Relaxed structures: Pm-3m VIr3(100) on Fm-3m Au(100)

5 cells of VIr3(100) on 9 of Au(100), with [02-1] along [011]; the film is strained by +2.7% and +2.7% in the plane and −1.7% along its normal. The learned potential PET-MAD placed the film on the substrate, for up to three pairs of terminations. DFT then relaxed up to 6 Å on each side of the interface, with the rest of the substrate held and the rest of the film rigid, and the same atoms of each slab alone.

The interface (54 Au, 60 Ir and 20 V atoms), relaxed in r2SCAN+rVV10:
134
Lattice="8.722 0 0 0 8.722 0 0 0 40.32" pbc="T T F"
Au 1.456 1.448 7.453
Au 4.364 1.448 7.453
Au 7.271 1.448 7.453
Au 1.456 4.355 7.453
Au 4.364 4.355 7.453
Au 7.271 4.355 7.453
Au 1.456 7.262 7.453
Au 4.364 7.262 7.453
Au 7.271 7.262 7.453
Au 0.001 2.9 9.49
Au 2.908 2.9 9.49
Au 5.816 2.9 9.49
Au 0.001 5.807 9.49
Au 2.908 5.807 9.49
Au 5.816 5.807 9.49
Au 0.001 8.715 9.49
Au 2.908 8.715 9.49
Au 5.816 8.715 9.49
Au 1.46 1.457 11.558
Au 4.368 1.457 11.558
Au 7.275 1.457 11.558
Au 1.46 4.364 11.558
Au 4.368 4.364 11.558
Au 7.275 4.364 11.558
Au 1.46 7.271 11.558
Au 4.368 7.271 11.558
Au 7.275 7.271 11.558
Au 2.95 2.934 13.542
Au 8.698 2.886 13.543
Au 2.832 0.035 13.624
Au 5.79 0.041 13.562
Au 0.094 5.786 13.627
Au 5.857 5.784 13.561
Au 2.971 5.897 13.636
Au 8.675 8.647 13.634
Au 5.825 2.912 13.707
Au 1.253 1.467 15.535
Au 1.679 4.348 15.536
Au 7.28 7.077 15.562
Au 4.367 7.468 15.561
Au 4.141 1.654 15.748
Au 7.514 4.169 15.748
Au 7.042 1.226 15.777
Au 4.613 4.596 15.777
Au 1.467 7.27 16.252
Au 5.099 0.133 17.898
Au 2.27 0.801 17.914
Au 8.538 2.239 17.87
Au 5.831 2.91 17.862
Au 3.124 3.58 17.87
Au 0.67 5.018 17.915
Au 6.564 5.687 17.901
Au 3.681 6.338 17.921
Au 7.983 8.202 17.92
Ir 6.73 1.154 19.88
V 4.074 1.994 19.949
Ir 1.471 2.909 19.922
V 7.591 3.823 19.95
Ir 4.933 4.665 19.88
Ir 8.393 6.407 19.941
Ir 3.271 8.135 19.94
V 0.618 0.318 20.032
V 2.325 5.498 20.032
V 5.832 7.271 20.011
Ir 4.978 0.306 21.735
Ir 2.36 1.174 21.72
Ir 8.44 2.042 21.709
Ir 5.832 2.909 21.677
Ir 3.224 3.776 21.709
Ir 0.58 4.644 21.72
Ir 6.685 5.514 21.735
Ir 4.1 6.388 21.734
Ir 1.471 7.271 21.675
Ir 7.562 8.152 21.734
Ir 6.699 1.181 23.623
Ir 1.47 2.909 23.623
Ir 4.963 4.638 23.623
Ir 8.448 6.398 23.62
Ir 3.213 8.143 23.62
V 0.605 0.295 23.681
V 4.095 2.038 23.677
V 7.576 3.779 23.677
V 2.344 5.521 23.681
V 5.835 7.269 23.676
Ir 4.96 0.293 25.47
Ir 2.343 1.164 25.47
Ir 8.449 2.037 25.47
Ir 5.831 2.909 25.47
Ir 3.216 3.782 25.47
Ir 0.598 4.653 25.47
Ir 6.705 5.526 25.47
Ir 4.087 6.398 25.47
Ir 1.472 7.27 25.47
Ir 7.576 8.142 25.47
V 0.599 0.292 27.339
Ir 6.706 1.165 27.338
V 4.088 2.037 27.339
Ir 1.472 2.909 27.338
V 7.576 3.781 27.339
Ir 4.961 4.654 27.338
V 2.343 5.525 27.339
Ir 8.45 6.398 27.338
V 5.832 7.27 27.339
Ir 3.217 8.142 27.338
Ir 4.96 0.292 29.168
Ir 2.341 1.165 29.168
Ir 8.449 2.036 29.168
Ir 5.83 2.909 29.168
Ir 3.215 3.781 29.168
Ir 0.597 4.653 29.168
Ir 6.704 5.525 29.168
Ir 4.086 6.398 29.168
Ir 1.471 7.27 29.168
Ir 7.574 8.142 29.168
Ir 6.702 1.161 31.072
Ir 1.469 2.905 31.072
Ir 4.958 4.65 31.072
Ir 8.447 6.394 31.072
Ir 3.213 8.139 31.072
V 0.61 0.294 31.178
V 4.099 2.039 31.178
V 7.587 3.783 31.178
V 2.354 5.527 31.178
V 5.843 7.272 31.178
Ir 4.962 0.288 32.814
Ir 2.353 1.166 32.814
Ir 8.451 2.033 32.814
Ir 5.841 2.911 32.814
Ir 3.218 3.777 32.814
Ir 0.608 4.655 32.814
Ir 6.707 5.522 32.814
Ir 4.097 6.399 32.814
Ir 1.474 7.266 32.814
Ir 7.586 8.144 32.814

The strained slab of Pm-3m VIr3(100) alone (60 Ir and 20 V atoms), relaxed in r2SCAN+rVV10:
80
Lattice="8.722 0 0 0 8.722 0 0 0 26.88" pbc="T T F"
V 0.597 0.299 7.122
Ir 6.712 1.161 7.053
V 4.087 2.044 7.121
Ir 1.476 2.906 7.053
V 7.577 3.786 7.122
Ir 4.964 4.651 7.053
V 2.345 5.533 7.122
Ir 8.455 6.396 7.052
V 5.831 7.276 7.122
Ir 3.221 8.137 7.053
Ir 4.962 0.294 8.816
Ir 2.346 1.164 8.816
Ir 8.451 2.039 8.818
Ir 5.835 2.909 8.816
Ir 3.218 3.783 8.817
Ir 0.601 4.653 8.817
Ir 6.707 5.527 8.816
Ir 4.09 6.397 8.818
Ir 1.474 7.272 8.818
Ir 7.579 8.141 8.818
Ir 6.707 1.165 10.724
Ir 1.474 2.909 10.724
Ir 4.963 4.654 10.724
Ir 8.451 6.398 10.724
Ir 3.218 8.143 10.724
V 0.603 0.294 10.773
V 4.091 2.039 10.773
V 7.58 3.784 10.773
V 2.347 5.528 10.773
V 5.836 7.272 10.773
Ir 4.963 0.294 12.566
Ir 2.345 1.165 12.566
Ir 8.452 2.038 12.566
Ir 5.834 2.91 12.566
Ir 3.219 3.783 12.566
Ir 0.601 4.654 12.566
Ir 6.707 5.527 12.566
Ir 4.09 6.398 12.566
Ir 1.474 7.271 12.566
Ir 7.579 8.143 12.566
V 0.601 0.293 14.434
Ir 6.708 1.166 14.433
V 4.09 2.037 14.434
Ir 1.475 2.91 14.433
V 7.579 3.782 14.434
Ir 4.964 4.654 14.433
V 2.346 5.526 14.434
Ir 8.453 6.399 14.433
V 5.835 7.271 14.434
Ir 3.22 8.143 14.433
Ir 4.963 0.293 16.263
Ir 2.344 1.165 16.263
Ir 8.451 2.037 16.263
Ir 5.833 2.91 16.263
Ir 3.218 3.782 16.263
Ir 0.599 4.654 16.263
Ir 6.707 5.526 16.263
Ir 4.088 6.399 16.263
Ir 1.474 7.271 16.263
Ir 7.577 8.143 16.263
Ir 6.705 1.162 18.168
Ir 1.472 2.906 18.168
Ir 4.96 4.651 18.168
Ir 8.449 6.395 18.168
Ir 3.216 8.14 18.168
V 0.613 0.295 18.274
V 4.101 2.04 18.274
V 7.59 3.784 18.274
V 2.357 5.528 18.274
V 5.846 7.273 18.274
Ir 4.965 0.289 19.91
Ir 2.355 1.167 19.91
Ir 8.454 2.034 19.91
Ir 5.844 2.912 19.91
Ir 3.221 3.778 19.91
Ir 0.611 4.656 19.91
Ir 6.71 5.523 19.91
Ir 4.1 6.4 19.91
Ir 1.476 7.267 19.91
Ir 7.588 8.145 19.91

The interface (54 Au, 60 Ir and 20 V atoms), relaxed in r2SCAN+rVV10:
134
Lattice="8.722 0 0 0 8.722 0 0 0 40.32" pbc="T T F"
Au 1.456 1.448 7.386
Au 4.364 1.448 7.386
Au 7.271 1.448 7.386
Au 1.456 4.355 7.386
Au 4.364 4.355 7.386
Au 7.271 4.355 7.386
Au 1.456 7.262 7.386
Au 4.364 7.262 7.386
Au 7.271 7.262 7.386
Au 0.001 2.9 9.423
Au 2.908 2.9 9.423
Au 5.816 2.9 9.423
Au 0.001 5.807 9.423
Au 2.908 5.807 9.423
Au 5.816 5.807 9.423
Au 0.001 8.715 9.423
Au 2.908 8.715 9.423
Au 5.816 8.715 9.423
Au 1.46 1.457 11.491
Au 4.368 1.457 11.491
Au 7.275 1.457 11.491
Au 1.46 4.364 11.491
Au 4.368 4.364 11.491
Au 7.275 4.364 11.491
Au 1.46 7.271 11.491
Au 4.368 7.271 11.491
Au 7.275 7.271 11.491
Au 2.946 0.034 13.498
Au 5.849 2.878 13.499
Au 5.794 5.854 13.498
Au 8.693 8.701 13.498
Au 5.819 0.005 13.63
Au 0.081 2.87 13.555
Au 2.958 2.988 13.557
Au 8.685 5.747 13.555
Au 2.839 5.864 13.558
Au 1.635 1.476 15.473
Au 7.291 4.19 15.473
Au 4.355 4.546 15.474
Au 1.278 7.261 15.474
Au 7.479 1.265 15.684
Au 4.561 1.67 15.684
Au 7.073 7.068 15.684
Au 4.155 7.474 15.684
Au 1.458 4.372 16.213
Au 5.816 0.011 17.786
Au 3.025 0.676 17.757
Au 0.54 2.148 17.832
Au 6.479 2.803 17.755
Au 3.681 3.457 17.833
Au 7.951 5.288 17.833
Au 5.152 5.941 17.756
Au 2.371 6.6 17.834
Au 8.608 8.071 17.754
Ir 1.454 0.012 19.95
Ir 7.566 0.893 19.899
Ir 4.934 1.763 19.899
Ir 5.815 4.373 19.95
Ir 6.697 6.983 19.9
Ir 4.064 7.852 19.9
Ir 2.303 2.621 19.97
Ir 8.424 3.524 19.97
Ir 3.207 5.221 19.971
Ir 0.605 6.125 19.971
V 3.205 0.882 21.594
V 6.686 2.622 21.594
V 1.454 4.373 21.602
V 4.946 6.124 21.595
V 8.425 7.864 21.595
Ir 5.815 0.012 21.677
Ir 0.555 1.738 21.716
Ir 4.09 3.474 21.716
Ir 7.541 5.272 21.716
Ir 2.353 7.008 21.716
Ir 1.454 0.012 23.603
Ir 7.551 0.881 23.6
Ir 4.946 1.748 23.6
Ir 2.329 2.624 23.597
Ir 8.427 3.498 23.597
Ir 5.815 4.373 23.603
Ir 3.203 5.248 23.597
Ir 0.579 6.122 23.597
Ir 6.684 6.998 23.6
Ir 4.079 7.865 23.6
Ir 5.816 0.012 25.413
V 3.198 0.884 25.414
Ir 0.583 1.756 25.413
V 6.687 2.628 25.414
Ir 4.072 3.501 25.413
V 1.453 4.373 25.414
Ir 7.56 5.245 25.413
V 4.942 6.117 25.414
Ir 2.327 6.99 25.413
V 8.431 7.862 25.414
Ir 1.453 0.012 27.281
Ir 7.559 0.885 27.281
Ir 4.942 1.756 27.281
Ir 2.326 2.629 27.281
Ir 8.431 3.501 27.281
Ir 5.815 4.373 27.281
Ir 3.197 5.245 27.281
Ir 0.582 6.118 27.281
Ir 6.686 6.989 27.281
Ir 4.071 7.862 27.281
V 3.2 0.882 29.067
V 6.689 2.627 29.067
V 1.455 4.371 29.067
V 4.944 6.115 29.067
V 8.433 7.86 29.067
Ir 5.815 0.009 29.163
Ir 0.582 1.754 29.163
Ir 4.071 3.498 29.163
Ir 7.559 5.242 29.163
Ir 2.326 6.987 29.163
Ir 1.454 0.008 31.06
Ir 7.56 0.881 31.061
Ir 4.943 1.753 31.06
Ir 2.327 2.625 31.061
Ir 8.431 3.497 31.06
Ir 5.816 4.37 31.061
Ir 3.198 5.241 31.06
Ir 0.582 6.114 31.061
Ir 6.687 6.986 31.06
Ir 4.071 7.858 31.061
V 3.201 0.886 32.739
V 6.69 2.63 32.739
V 1.456 4.375 32.739
V 4.945 6.119 32.739
V 8.434 7.863 32.739
Ir 5.818 0.005 32.877
Ir 0.585 1.75 32.877
Ir 4.074 3.494 32.877
Ir 7.562 5.239 32.877
Ir 2.329 6.983 32.877

The strained slab of Pm-3m VIr3(100) alone (60 Ir and 20 V atoms), relaxed in r2SCAN+rVV10:
80
Lattice="8.722 0 0 0 8.722 0 0 0 26.88" pbc="T T F"
Ir 1.452 0.014 6.995
Ir 7.557 0.886 6.995
Ir 4.941 1.758 6.995
Ir 2.324 2.631 6.995
Ir 8.429 3.503 6.995
Ir 5.813 4.375 6.995
Ir 3.196 5.247 6.995
Ir 0.58 6.12 6.995
Ir 6.685 6.991 6.995
Ir 4.068 7.864 6.995
V 3.196 0.886 8.605
V 6.685 2.631 8.605
V 1.452 4.375 8.605
V 4.941 6.119 8.605
V 8.429 7.864 8.605
Ir 5.812 0.014 8.745
Ir 0.579 1.759 8.745
Ir 4.068 3.503 8.745
Ir 7.557 5.247 8.745
Ir 2.324 6.992 8.745
Ir 1.451 0.014 10.626
Ir 7.557 0.887 10.626
Ir 4.94 1.759 10.626
Ir 2.324 2.631 10.626
Ir 8.429 3.503 10.626
Ir 5.812 4.375 10.626
Ir 3.195 5.247 10.626
Ir 0.579 6.12 10.626
Ir 6.684 6.992 10.626
Ir 4.068 7.864 10.626
Ir 5.813 0.015 12.445
V 3.195 0.886 12.446
Ir 0.58 1.759 12.445
V 6.684 2.631 12.446
Ir 4.069 3.503 12.445
V 1.45 4.375 12.446
Ir 7.557 5.248 12.445
V 4.939 6.12 12.446
Ir 2.324 6.992 12.445
V 8.428 7.864 12.446
Ir 1.45 0.014 14.313
Ir 7.556 0.887 14.313
Ir 4.939 1.758 14.313
Ir 2.323 2.631 14.313
Ir 8.428 3.503 14.313
Ir 5.812 4.376 14.313
Ir 3.194 5.247 14.313
Ir 0.579 6.12 14.313
Ir 6.683 6.992 14.313
Ir 4.068 7.865 14.313
V 3.197 0.885 16.099
V 6.686 2.629 16.099
V 1.452 4.373 16.099
V 4.941 6.118 16.099
V 8.43 7.862 16.099
Ir 5.812 0.012 16.195
Ir 0.579 1.756 16.195
Ir 4.068 3.5 16.195
Ir 7.556 5.245 16.195
Ir 2.323 6.989 16.195
Ir 1.451 0.011 18.092
Ir 7.557 0.883 18.093
Ir 4.94 1.755 18.092
Ir 2.324 2.627 18.093
Ir 8.428 3.499 18.092
Ir 5.813 4.372 18.093
Ir 3.195 5.244 18.092
Ir 0.58 6.116 18.093
Ir 6.684 6.988 18.092
Ir 4.068 7.861 18.093
V 3.198 0.888 19.771
V 6.687 2.633 19.771
V 1.454 4.377 19.771
V 4.942 6.122 19.771
V 8.431 7.866 19.771
Ir 5.815 0.008 19.909
Ir 0.582 1.752 19.909
Ir 4.071 3.497 19.909
Ir 7.559 5.241 19.909
Ir 2.326 6.986 19.909
